Relaxed surfaces of CrGa5B6O18 (P-1)

Miller indices refer to the conventional cell with roughly a = 5.4 Å, b = 7.1 Å, c = 7.9 Å, alpha = 68.1°, beta = 104.1°, gamma = 77.3°. A slab's termination, or an adsorbate's site, needn't be the most stable one. Unless it was free, the lattice is the bulk crystal's, which may come from another functional.

A (122) slab with H2O added as an adsorbate (18 B, 3 Cr, 15 Ga, 2 H and 55 O atoms, net moment 9 μB), relaxed in r2SCAN with the first 30 atoms held:
93
Lattice="8.4419 0 0 -1.0063 11.5328 0 0 0 21.1721" pbc="T T F"
O 5.037 3.096 5.915
O 1.234 3.682 5.906
O 7.543 6.948 5.898
O 3.702 7.549 5.895
O 1.586 10.775 5.908
O 6.175 11.378 5.907
O 4.691 0.813 6.577
O 0.655 1.121 6.578
B 5.43 2.007 6.599
B 2.368 3.831 6.62
O 7.164 4.667 6.554
O 3.138 5.003 6.558
B 7.912 5.852 6.584
B 4.851 7.652 6.582
O 1.203 8.504 6.572
O 5.623 8.822 6.565
B 1.957 9.682 6.592
B 7.321 11.489 6.6
Cr 2.666 0.934 6.727
Ga -0.235 2.95 6.79
Ga 5.133 4.745 6.786
Ga 2.246 6.798 6.785
Ga 7.613 8.583 6.787
Ga 4.725 10.629 6.802
O 6.575 2.049 7.429
O 0.612 5.888 7.428
O 5.291 6.598 7.422
O 3.098 9.727 7.433
O -0.682 10.435 7.44
O 2.798 2.815 7.491
O 2.555 0.246 8.533
O 0.323 3.332 8.588
O 5.042 4.077 8.587
O 2.803 7.183 8.579
O 7.51 7.94 8.602
O 5.284 11.026 8.611
B 3.688 0.347 9.309
O -0.019 1.098 9.318
Ga 6.432 1.309 9.317
O 4.439 1.49 9.325
B 0.725 2.253 9.32
Ga 3.447 3.234 9.321
B 6.19 4.176 9.328
O 2.458 4.957 9.347
Cr 0.473 5.161 9.349
O 6.927 5.326 9.325
B 3.199 6.108 9.329
Ga 5.936 7.063 9.347
Ga -0.06 10.897 9.294
B 0.204 8.031 9.378
O 4.923 8.8 9.364
Ga 2.938 8.958 9.373
O 0.935 9.201 9.359
B 5.657 9.948 9.374
O 4.358 6.179 10.049
O 1.871 2.349 10.074
O 6.579 3.095 10.079
O 0.612 6.965 10.125
O 3.027 10.808 10.103
O 6.786 10.053 10.154
O 6.286 0.573 11.209
O 4.091 3.66 11.247
O 6.587 7.477 11.172
O 2.784 8.223 11.17
O 0.546 11.435 11.214
O 0.35 4.388 11.253
Ga 1.738 1.74 11.872
Ga 7.138 3.501 11.879
Ga 4.283 5.541 11.854
Ga 3.671 11.215 11.852
B 7.029 6.466 12.042
Ga 1.237 7.343 12.005
Cr 6.58 9.352 11.951
B 7.404 0.619 12.074
O 3.767 1.428 12.115
O 8.167 1.791 12.107
B 4.539 2.616 12.085
B 1.489 4.428 12.094
O 6.281 5.271 12.086
O 2.247 5.593 12.131
O 0.131 9.225 12.101
B 0.825 10.387 12.055
B 3.71 8.264 12.313
O 4.512 9.53 12.293
O 4.454 7.155 12.699
O 5.683 2.724 12.776
O 1.845 3.329 12.797
O -0.295 6.623 12.78
O 1.974 10.57 12.848
O 6.725 11.056 12.775
O 2.463 8.251 13.448
H 2.148 9.712 13.36
H 2.763 7.735 14.203

A (122) slab with H2O added as an adsorbate (18 B, 3 Cr, 15 Ga, 2 H and 55 O atoms, net moment 9 μB), relaxed in r2SCAN with the first 30 atoms held:
93
Lattice="8.4419 0 0 -1.0063 11.5328 0 0 0 21.1721" pbc="T T F"
O 5.037 3.096 5.915
O 1.234 3.682 5.906
O 7.543 6.948 5.898
O 3.702 7.549 5.895
O 1.586 10.775 5.908
O 6.175 11.378 5.907
O 4.691 0.813 6.577
O 0.655 1.121 6.578
B 5.43 2.007 6.599
B 2.368 3.831 6.62
O 7.164 4.667 6.554
O 3.138 5.003 6.558
B 7.912 5.852 6.584
B 4.851 7.652 6.582
O 1.203 8.504 6.572
O 5.623 8.822 6.565
B 1.957 9.682 6.592
B 7.321 11.489 6.6
Cr 2.666 0.934 6.727
Ga -0.235 2.95 6.79
Ga 5.133 4.745 6.786
Ga 2.246 6.798 6.785
Ga 7.613 8.583 6.787
Ga 4.725 10.629 6.802
O 6.575 2.049 7.429
O 0.612 5.888 7.428
O 5.291 6.598 7.422
O 3.098 9.727 7.433
O -0.682 10.435 7.44
O 2.798 2.815 7.491
O 2.552 0.252 8.53
O 0.319 3.326 8.586
O 5.033 4.091 8.584
O 2.818 7.181 8.604
O 7.489 7.937 8.593
O 5.298 11.015 8.612
B 3.698 0.344 9.289
O -0.025 1.095 9.334
Ga 6.426 1.296 9.324
O 4.444 1.489 9.312
B 0.718 2.251 9.329
Ga 3.442 3.239 9.327
B 6.175 4.179 9.329
O 2.45 4.96 9.348
Cr 0.467 5.149 9.323
O 6.917 5.327 9.332
B 0.193 8.038 9.333
Ga 2.939 8.979 9.329
O 0.942 9.191 9.33
Ga -0.042 10.907 9.328
B 3.203 6.107 9.378
Ga 5.908 7.043 9.367
O 4.927 8.788 9.352
B 5.671 9.935 9.374
O 1.859 2.352 10.082
O 6.571 3.093 10.071
O 4.333 6.185 10.143
O 0.604 6.965 10.076
O 6.812 10.039 10.142
O 3.06 10.798 10.052
O 6.273 0.577 11.237
O 4.093 3.647 11.186
O 0.315 4.391 11.228
O 6.579 7.473 11.195
O 2.786 8.266 11.238
O 0.598 11.39 11.231
Ga 1.751 1.706 11.869
Ga 7.124 3.496 11.861
Ga 1.162 7.358 11.87
Cr 6.701 9.359 11.944
Ga 3.637 11.18 11.854
B 4.524 2.607 12.012
B 7.413 0.613 12.076
O 3.739 1.453 12.098
O 8.171 1.796 12.107
B 1.441 4.466 12.064
O 6.265 5.278 12.126
Ga 4.232 5.524 12.053
O 2.173 5.646 12.096
B 7.019 6.458 12.06
B 3.934 8.312 12.065
O 0.266 9.177 12.097
O 4.677 9.508 12.076
B 1.037 10.341 12.075
O 5.656 2.73 12.757
O 1.83 3.373 12.78
O -0.29 6.615 12.774
O 4.33 7.249 12.764
O 2.182 10.454 12.77
O 6.778 11.057 12.763
H 3.184 4.107 13.757
O 4.026 4.618 13.846
H 4.742 3.956 13.909

A (122) slab with H2O added as an adsorbate (18 B, 3 Cr, 15 Ga, 2 H and 55 O atoms, net moment 9 μB), relaxed in r2SCAN with the first 30 atoms held:
93
Lattice="8.4419 0 0 -1.0063 11.5328 0 0 0 21.1721" pbc="T T F"
O 5.037 3.096 5.915
O 1.234 3.682 5.906
O 7.543 6.948 5.898
O 3.702 7.549 5.895
O 1.586 10.775 5.908
O 6.175 11.378 5.907
O 4.691 0.813 6.577
O 0.655 1.121 6.578
B 5.43 2.007 6.599
B 2.368 3.831 6.62
O 7.164 4.667 6.554
O 3.138 5.003 6.558
B 7.912 5.852 6.584
B 4.851 7.652 6.582
O 1.203 8.504 6.572
O 5.623 8.822 6.565
B 1.957 9.682 6.592
B 7.321 11.489 6.6
Cr 2.666 0.934 6.727
Ga -0.235 2.95 6.79
Ga 5.133 4.745 6.786
Ga 2.246 6.798 6.785
Ga 7.613 8.583 6.787
Ga 4.725 10.629 6.802
O 6.575 2.049 7.429
O 0.612 5.888 7.428
O 5.291 6.598 7.422
O 3.098 9.727 7.433
O -0.682 10.435 7.44
O 2.798 2.815 7.491
O 2.557 0.247 8.53
O 0.312 3.32 8.587
O 5.046 4.077 8.605
O 2.797 7.194 8.587
O 7.502 7.936 8.589
O 5.294 11.026 8.618
B 3.698 0.342 9.296
O -0.029 1.092 9.342
O 4.442 1.49 9.327
B 0.713 2.248 9.332
Ga 3.445 3.23 9.323
O 2.453 4.96 9.333
Cr 0.46 5.137 9.33
O 6.918 5.324 9.34
B 3.189 6.111 9.33
Ga 5.928 7.046 9.324
B 0.203 8.034 9.337
O 4.926 8.79 9.343
Ga 2.943 8.988 9.327
O 0.948 9.186 9.334
Ga -0.045 10.904 9.329
Ga 6.427 1.319 9.362
B 6.185 4.162 9.374
B 5.666 9.943 9.372
O 1.863 2.338 10.071
O 6.572 3.099 10.145
O 4.335 6.202 10.072
O 0.599 6.958 10.085
O 6.808 10.032 10.14
O 3.061 10.794 10.059
O 4.043 3.682 11.239
O 0.348 4.392 11.191
O 6.569 7.476 11.172
O 2.786 8.233 11.239
O 0.591 11.349 11.225
O 6.267 0.544 11.259
Ga 1.742 1.675 11.859
Ga 4.231 5.539 11.869
Ga 1.153 7.33 11.869
Cr 6.689 9.347 11.94
Ga 3.626 11.183 11.866
B 1.477 4.427 12.017
B 6.96 6.454 12.032
B 7.411 0.579 12.093
O 3.705 1.446 12.083
O 8.177 1.745 12.118
B 4.477 2.622 12.075
Ga 7.135 3.488 12.062
O 6.184 5.301 12.095
O 2.203 5.621 12.115
B 3.928 8.275 12.072
O 0.266 9.135 12.104
O 4.669 9.468 12.095
B 1.036 10.306 12.071
O 5.6 2.714 12.784
O 1.821 3.337 12.754
O -0.34 6.573 12.773
O 4.317 7.187 12.759
O 2.179 10.426 12.767
O 6.769 11.017 12.783
H -0.434 5.038 13.747
H 0.338 3.682 13.913
O 7.881 4.062 13.851

A (122) slab with H2O added as an adsorbate (18 B, 3 Cr, 15 Ga, 2 H and 55 O atoms, net moment 9 μB), relaxed in r2SCAN with the first 30 atoms held:
93
Lattice="8.4419 0 0 -1.0063 11.5328 0 0 0 21.1721" pbc="T T F"
O 5.037 3.096 5.915
O 1.234 3.682 5.906
O 7.543 6.948 5.898
O 3.702 7.549 5.895
O 1.586 10.775 5.908
O 6.175 11.378 5.907
O 4.691 0.813 6.577
O 0.655 1.121 6.578
B 5.43 2.007 6.599
B 2.368 3.831 6.62
O 7.164 4.667 6.554
O 3.138 5.003 6.558
B 7.912 5.852 6.584
B 4.851 7.652 6.582
O 1.203 8.504 6.572
O 5.623 8.822 6.565
B 1.957 9.682 6.592
B 7.321 11.489 6.6
Cr 2.666 0.934 6.727
Ga -0.235 2.95 6.79
Ga 5.133 4.745 6.786
Ga 2.246 6.798 6.785
Ga 7.613 8.583 6.787
Ga 4.725 10.629 6.802
O 6.575 2.049 7.429
O 0.612 5.888 7.428
O 5.291 6.598 7.422
O 3.098 9.727 7.433
O -0.682 10.435 7.44
O 2.798 2.815 7.491
O 2.547 0.248 8.533
O 0.32 3.324 8.59
O 5.026 4.091 8.593
O 2.805 7.192 8.59
O 7.508 7.935 8.589
O 5.297 11.016 8.615
B 3.689 0.345 9.296
O -0.024 1.096 9.339
Ga 6.425 1.289 9.335
O 4.435 1.494 9.324
B 0.721 2.248 9.333
Ga 3.437 3.225 9.326
B 6.175 4.174 9.332
O 2.453 4.962 9.345
Cr 0.464 5.141 9.332
O 6.916 5.323 9.329
B 3.193 6.113 9.34
Ga 5.931 7.064 9.338
B 0.208 8.037 9.339
O 4.935 8.792 9.35
Ga 2.951 8.995 9.321
O 0.955 9.188 9.338
B 5.689 9.943 9.387
Ga -0.057 10.899 9.352
O 1.864 2.347 10.083
O 6.563 3.091 10.078
O 4.338 6.204 10.088
O 0.608 6.958 10.082
O 3.06 10.8 10.058
O 6.819 10.036 10.153
O 6.265 0.566 11.236
O 4.075 3.686 11.249
O 0.316 4.401 11.243
O 6.58 7.449 11.178
O 2.794 8.223 11.232
O 0.605 11.372 11.249
Ga 1.752 1.694 11.885
Ga 7.126 3.465 11.879
Ga 4.229 5.536 11.878
Ga 1.164 7.338 11.871
Ga 3.637 11.198 11.864
B 7.01 6.425 12.018
Cr 6.69 9.33 12.04
B 7.408 0.605 12.077
O 3.741 1.466 12.11
O 8.165 1.789 12.088
B 4.514 2.634 12.091
B 1.458 4.43 12.086
O 6.225 5.273 12.119
O 2.211 5.618 12.122
B 3.922 8.295 12.064
O 0.295 9.143 12.118
O 4.656 9.478 12.079
B 1.051 10.318 12.087
O 5.662 2.739 12.781
O 1.824 3.336 12.773
O -0.3 6.568 12.764
O 4.314 7.206 12.782
O 2.202 10.437 12.773
O 6.774 11.07 12.779
H 5.666 7.941 13.788
H 7.22 7.813 13.934
O 6.498 8.468 13.868

A (122) slab with NH3 added as an adsorbate (18 B, 3 Cr, 15 Ga, 3 H, 1 N and 54 O atoms, net moment 9 μB), relaxed in r2SCAN with the first 30 atoms held:
94
Lattice="8.4419 0 0 -1.0063 11.5328 0 0 0 21.1721" pbc="T T F"
O 5.037 3.096 5.915
O 1.234 3.682 5.906
O 7.543 6.948 5.898
O 3.702 7.549 5.895
O 1.586 10.775 5.908
O 6.175 11.378 5.907
O 4.691 0.813 6.577
O 0.655 1.121 6.578
B 5.43 2.007 6.599
B 2.368 3.831 6.62
O 7.164 4.667 6.554
O 3.138 5.003 6.558
B 7.912 5.852 6.584
B 4.851 7.652 6.582
O 1.203 8.504 6.572
O 5.623 8.822 6.565
B 1.957 9.682 6.592
B 7.321 11.489 6.6
Cr 2.666 0.934 6.727
Ga -0.235 2.95 6.79
Ga 5.133 4.745 6.786
Ga 2.246 6.798 6.785
Ga 7.613 8.583 6.787
Ga 4.725 10.629 6.802
O 6.575 2.049 7.429
O 0.612 5.888 7.428
O 5.291 6.598 7.422
O 3.098 9.727 7.433
O -0.682 10.435 7.44
O 2.798 2.815 7.491
O 2.553 0.252 8.528
O 0.32 3.326 8.585
O 5.029 4.093 8.586
O 2.82 7.179 8.607
O 7.488 7.937 8.592
O 5.298 11.014 8.611
B 3.697 0.345 9.289
O -0.023 1.094 9.332
Ga 6.426 1.295 9.323
O 4.443 1.49 9.315
B 0.72 2.25 9.326
Ga 3.442 3.24 9.332
B 6.173 4.179 9.327
Cr 0.467 5.148 9.323
O 6.916 5.327 9.329
B 0.192 8.038 9.332
Ga 2.939 8.979 9.327
O 0.942 9.191 9.329
Ga -0.04 10.908 9.327
O 2.45 4.96 9.355
B 3.204 6.107 9.386
Ga 5.905 7.041 9.368
O 4.928 8.789 9.352
B 5.672 9.935 9.373
O 1.861 2.35 10.079
O 6.57 3.092 10.065
O 0.602 6.965 10.076
O 6.813 10.04 10.139
O 3.059 10.798 10.052
O 4.332 6.185 10.154
O 6.275 0.569 11.229
O 4.088 3.649 11.204
O 0.313 4.395 11.22
O 6.58 7.476 11.194
O 2.787 8.267 11.237
O 0.6 11.39 11.231
Ga 1.751 1.709 11.868
Ga 7.127 3.491 11.853
Ga 1.163 7.354 11.864
Cr 6.702 9.361 11.939
Ga 3.634 11.187 11.852
B 4.526 2.61 12.031
B 7.411 0.61 12.072
O 3.74 1.453 12.11
O 8.17 1.79 12.099
B 1.435 4.462 12.067
O 6.282 5.279 12.117
Ga 4.238 5.5 12.071
O 2.16 5.648 12.111
B 7.026 6.46 12.055
B 3.932 8.318 12.066
O 0.267 9.177 12.096
O 4.677 9.511 12.076
B 1.038 10.341 12.074
O 5.669 2.721 12.75
O 1.808 3.363 12.776
O -0.292 6.63 12.785
O 4.318 7.256 12.777
O 2.182 10.453 12.772
O 6.774 11.056 12.766
H 3.231 4.164 13.982
N 4.079 4.734 13.955
H 4.875 4.156 14.204
H 3.989 5.52 14.589

A (122) slab with NH3 added as an adsorbate (18 B, 3 Cr, 15 Ga, 3 H, 1 N and 54 O atoms, net moment 9 μB), relaxed in r2SCAN with the first 30 atoms held:
94
Lattice="8.4419 0 0 -1.0063 11.5328 0 0 0 21.1721" pbc="T T F"
O 5.037 3.096 5.915
O 1.234 3.682 5.906
O 7.543 6.948 5.898
O 3.702 7.549 5.895
O 1.586 10.775 5.908
O 6.175 11.378 5.907
O 4.691 0.813 6.577
O 0.655 1.121 6.578
B 5.43 2.007 6.599
B 2.368 3.831 6.62
O 7.164 4.667 6.554
O 3.138 5.003 6.558
B 7.912 5.852 6.584
B 4.851 7.652 6.582
O 1.203 8.504 6.572
O 5.623 8.822 6.565
B 1.957 9.682 6.592
B 7.321 11.489 6.6
Cr 2.666 0.934 6.727
Ga -0.235 2.95 6.79
Ga 5.133 4.745 6.786
Ga 2.246 6.798 6.785
Ga 7.613 8.583 6.787
Ga 4.725 10.629 6.802
O 6.575 2.049 7.429
O 0.612 5.888 7.428
O 5.291 6.598 7.422
O 3.098 9.727 7.433
O -0.682 10.435 7.44
O 2.798 2.815 7.491
O 2.558 0.246 8.529
O 0.308 3.322 8.588
O 5.049 4.075 8.607
O 2.796 7.194 8.586
O 7.502 7.936 8.588
O 5.295 11.028 8.617
B 3.7 0.342 9.293
O -0.028 1.091 9.338
O 4.443 1.49 9.325
B 0.713 2.248 9.328
Ga 3.446 3.23 9.322
O 2.451 4.961 9.336
Cr 0.458 5.137 9.336
O 6.917 5.323 9.346
B 3.187 6.111 9.33
Ga 5.927 7.046 9.324
B 0.203 8.033 9.335
O 4.925 8.792 9.341
Ga 2.943 8.987 9.325
O 0.948 9.186 9.331
Ga -0.044 10.904 9.326
Ga 6.429 1.323 9.363
B 6.186 4.161 9.382
B 5.665 9.944 9.37
O 1.863 2.34 10.066
O 4.333 6.204 10.072
O 0.601 6.958 10.083
O 6.808 10.034 10.138
O 3.061 10.794 10.056
O 6.573 3.1 10.155
O 4.05 3.68 11.232
O 0.344 4.397 11.21
O 6.561 7.478 11.165
O 2.784 8.234 11.239
O 0.594 11.35 11.218
O 6.268 0.542 11.258
Ga 1.744 1.676 11.851
Ga 4.229 5.543 11.866
Ga 1.15 7.328 11.869
Cr 6.691 9.342 11.935
Ga 3.627 11.181 11.861
B 1.476 4.425 12.036
B 6.959 6.463 12.036
B 7.416 0.568 12.086
O 3.71 1.443 12.075
O 8.186 1.728 12.106
B 4.475 2.622 12.071
Ga 7.158 3.495 12.078
O 6.177 5.312 12.109
O 2.205 5.621 12.126
B 3.923 8.277 12.074
O 0.266 9.141 12.1
O 4.667 9.468 12.096
B 1.036 10.309 12.066
O 1.837 3.33 12.746
O 5.59 2.723 12.796
O -0.343 6.601 12.769
O 4.309 7.191 12.767
O 2.177 10.431 12.768
O 6.765 11.011 12.788
N 7.796 3.954 13.963
H 7.96 4.962 14
H 0.211 3.469 14.21
H 7.045 3.702 14.595

A (122) slab with NH3 added as an adsorbate (18 B, 3 Cr, 15 Ga, 3 H, 1 N and 54 O atoms, net moment 9 μB), relaxed in r2SCAN with the first 30 atoms held:
94
Lattice="8.4419 0 0 -1.0063 11.5328 0 0 0 21.1721" pbc="T T F"
O 5.037 3.096 5.915
O 1.234 3.682 5.906
O 7.543 6.948 5.898
O 3.702 7.549 5.895
O 1.586 10.775 5.908
O 6.175 11.378 5.907
O 4.691 0.813 6.577
O 0.655 1.121 6.578
B 5.43 2.007 6.599
B 2.368 3.831 6.62
O 7.164 4.667 6.554
O 3.138 5.003 6.558
B 7.912 5.852 6.584
B 4.851 7.652 6.582
O 1.203 8.504 6.572
O 5.623 8.822 6.565
B 1.957 9.682 6.592
B 7.321 11.489 6.6
Cr 2.666 0.934 6.727
Ga -0.235 2.95 6.79
Ga 5.133 4.745 6.786
Ga 2.246 6.798 6.785
Ga 7.613 8.583 6.787
Ga 4.725 10.629 6.802
O 6.575 2.049 7.429
O 0.612 5.888 7.428
O 5.291 6.598 7.422
O 3.098 9.727 7.433
O -0.682 10.435 7.44
O 2.798 2.815 7.491
O 2.577 0.241 8.546
O 0.313 3.328 8.585
O 5.027 4.087 8.59
O 2.801 7.202 8.593
O 7.504 7.935 8.588
O 5.291 11.016 8.607
B 3.708 0.334 9.346
O -0.023 1.096 9.327
Ga 6.417 1.288 9.343
O 4.441 1.496 9.343
B 0.717 2.25 9.324
Ga 3.437 3.224 9.316
B 6.174 4.173 9.33
O 2.45 4.964 9.338
Cr 0.463 5.142 9.329
O 6.915 5.323 9.324
B 3.188 6.118 9.334
Ga 5.926 7.052 9.328
B 0.209 8.034 9.333
O 4.925 8.788 9.349
O 0.953 9.187 9.331
Ga -0.031 10.912 9.322
Ga 2.944 9.014 9.356
B 5.665 9.939 9.368
O 1.859 2.356 10.074
O 6.56 3.094 10.083
O 4.337 6.199 10.077
O 0.605 6.957 10.078
O 6.814 10.028 10.122
O 3.075 10.806 10.127
O 6.301 0.556 11.208
O 4.069 3.699 11.239
O 0.307 4.396 11.24
O 6.563 7.448 11.175
O 0.579 11.38 11.212
O 2.792 8.218 11.259
Ga 1.752 1.705 11.867
Ga 7.116 3.48 11.873
Ga 4.227 5.534 11.873
Ga 1.156 7.325 11.872
Cr 6.702 9.324 11.908
B 7.436 0.59 12.029
B 6.998 6.439 12.049
B 1.004 10.32 12.048
O 3.7 1.495 12.109
O 8.167 1.783 12.108
B 4.481 2.646 12.079
B 1.442 4.433 12.089
O 6.232 5.266 12.116
O 2.192 5.615 12.119
B 3.941 8.245 12.08
O 0.245 9.144 12.05
O 4.692 9.42 12.109
Ga 3.679 11.195 12.068
O 6.798 11.033 12.735
O 5.634 2.745 12.784
O 1.804 3.34 12.783
O -0.314 6.6 12.771
O 4.321 7.154 12.779
O 2.112 10.429 12.781
N 5.319 0.112 13.958
H 5.491 1.118 14.001
H 5.165 11.154 14.206
H 3.559 11.395 14.587

A (122) slab with NH3 added as an adsorbate (18 B, 3 Cr, 15 Ga, 3 H, 1 N and 54 O atoms, net moment 9 μB), relaxed in r2SCAN with the first 30 atoms held:
94
Lattice="8.4419 0 0 -1.0063 11.5328 0 0 0 21.1721" pbc="T T F"
O 5.037 3.096 5.915
O 1.234 3.682 5.906
O 7.543 6.948 5.898
O 3.702 7.549 5.895
O 1.586 10.775 5.908
O 6.175 11.378 5.907
O 4.691 0.813 6.577
O 0.655 1.121 6.578
B 5.43 2.007 6.599
B 2.368 3.831 6.62
O 7.164 4.667 6.554
O 3.138 5.003 6.558
B 7.912 5.852 6.584
B 4.851 7.652 6.582
O 1.203 8.504 6.572
O 5.623 8.822 6.565
B 1.957 9.682 6.592
B 7.321 11.489 6.6
Cr 2.666 0.934 6.727
Ga -0.235 2.95 6.79
Ga 5.133 4.745 6.786
Ga 2.246 6.798 6.785
Ga 7.613 8.583 6.787
Ga 4.725 10.629 6.802
O 6.575 2.049 7.429
O 0.612 5.888 7.428
O 5.291 6.598 7.422
O 3.098 9.727 7.433
O -0.682 10.435 7.44
O 2.798 2.815 7.491
O 2.547 0.248 8.534
O 0.32 3.324 8.589
O 5.027 4.09 8.592
O 2.806 7.191 8.589
O 7.506 7.935 8.591
O 5.295 11.017 8.616
B 3.689 0.345 9.295
O -0.023 1.096 9.34
Ga 6.427 1.29 9.333
O 4.436 1.493 9.324
B 0.721 2.248 9.333
Ga 3.439 3.226 9.325
B 6.175 4.175 9.332
O 2.455 4.961 9.344
Cr 0.464 5.141 9.331
O 6.916 5.325 9.334
B 3.195 6.112 9.338
Ga 5.933 7.067 9.348
B 0.207 8.037 9.339
Ga 2.951 8.992 9.322
O 0.955 9.188 9.337
Ga -0.06 10.896 9.349
O 4.936 8.793 9.354
B 5.692 9.943 9.387
O 1.866 2.347 10.082
O 6.562 3.091 10.078
O 4.341 6.202 10.085
O 0.608 6.957 10.079
O 6.822 10.035 10.149
O 3.057 10.8 10.059
O 6.268 0.563 11.238
O 4.079 3.685 11.25
O 0.319 4.392 11.237
O 6.578 7.456 11.2
O 2.793 8.229 11.231
O 0.602 11.374 11.254
Ga 1.755 1.695 11.88
Ga 7.124 3.473 11.877
Ga 4.231 5.537 11.877
Ga 1.167 7.333 11.866
Ga 3.639 11.192 11.859
B 7.013 6.432 12.04
B 7.405 0.611 12.084
O 3.745 1.464 12.11
O 8.164 1.792 12.09
B 4.517 2.633 12.09
B 1.457 4.426 12.083
O 6.228 5.274 12.128
O 2.211 5.611 12.116
B 3.922 8.286 12.069
O 0.302 9.147 12.121
Cr 6.695 9.326 12.056
O 4.653 9.475 12.096
B 1.054 10.321 12.088
O 5.665 2.737 12.783
O 1.822 3.333 12.776
O -0.286 6.558 12.76
O 4.299 7.192 12.777
O 2.201 10.446 12.783
O 6.761 11.081 12.807
N 6.559 8.615 13.985
H 5.711 8.051 14.056
H 7.359 8.037 14.223
H 6.5 9.414 14.605

A (122) slab (18 B, 3 Cr, 15 Ga and 54 O atoms, net moment 9 μB), relaxed in r2SCAN with the first 30 atoms held:
90
Lattice="8.4419 0 0 -1.0063 11.5328 0 0 0 21.1721" pbc="T T F"
O 5.037 3.096 5.915
O 1.234 3.682 5.906
O 7.543 6.948 5.898
O 3.702 7.549 5.895
O 1.586 10.775 5.908
O 6.175 11.378 5.907
O 4.691 0.813 6.577
O 0.655 1.121 6.578
B 5.43 2.007 6.599
B 2.368 3.831 6.62
O 7.164 4.667 6.554
O 3.138 5.003 6.558
B 7.912 5.852 6.584
B 4.851 7.652 6.582
O 1.203 8.504 6.572
O 5.623 8.822 6.565
B 1.957 9.682 6.592
B 7.321 11.489 6.6
Cr 2.666 0.934 6.727
Ga -0.235 2.95 6.79
Ga 5.133 4.745 6.786
Ga 2.246 6.798 6.785
Ga 7.613 8.583 6.787
Ga 4.725 10.629 6.802
O 6.575 2.049 7.429
O 0.612 5.888 7.428
O 5.291 6.598 7.422
O 3.098 9.727 7.433
O -0.682 10.435 7.44
O 2.798 2.815 7.491
O 2.556 0.249 8.531
O 0.318 3.323 8.59
O 5.029 4.086 8.592
O 2.802 7.191 8.59
O 7.503 7.937 8.591
O 5.297 11.018 8.613
B 3.697 0.345 9.297
O -0.023 1.093 9.337
Ga 6.426 1.297 9.338
O 4.441 1.493 9.324
B 0.721 2.248 9.333
Ga 3.439 3.23 9.33
B 6.176 4.172 9.333
O 2.451 4.961 9.343
Cr 0.463 5.142 9.336
O 6.917 5.323 9.329
B 3.192 6.111 9.339
Ga 5.93 7.054 9.342
B 0.205 8.035 9.339
O 4.927 8.79 9.347
Ga 2.942 8.987 9.334
O 0.949 9.19 9.335
Ga -0.04 10.908 9.337
B 5.671 9.939 9.374
O 1.865 2.346 10.081
O 6.566 3.092 10.081
O 4.34 6.197 10.08
O 0.609 6.96 10.081
O 6.812 10.033 10.141
O 3.064 10.798 10.059
O 6.27 0.557 11.239
O 4.077 3.685 11.249
O 0.316 4.395 11.243
O 6.571 7.468 11.181
O 2.792 8.235 11.243
O 0.602 11.381 11.232
Ga 1.756 1.7 11.885
Ga 7.123 3.484 11.888
Ga 4.236 5.538 11.885
Ga 1.162 7.333 11.882
Cr 6.702 9.349 11.945
Ga 3.637 11.187 11.869
B 7.41 0.601 12.08
O 3.745 1.461 12.107
O 8.164 1.78 12.102
B 4.517 2.632 12.089
B 1.457 4.431 12.087
O 6.231 5.28 12.113
O 2.205 5.616 12.118
B 7.001 6.451 12.051
B 3.937 8.278 12.074
O 0.271 9.162 12.095
O 4.676 9.472 12.096
B 1.041 10.327 12.073
O 5.666 2.734 12.777
O 1.825 3.335 12.773
O -0.307 6.6 12.765
O 4.331 7.187 12.757
O 2.187 10.439 12.765
O 6.776 11.041 12.764
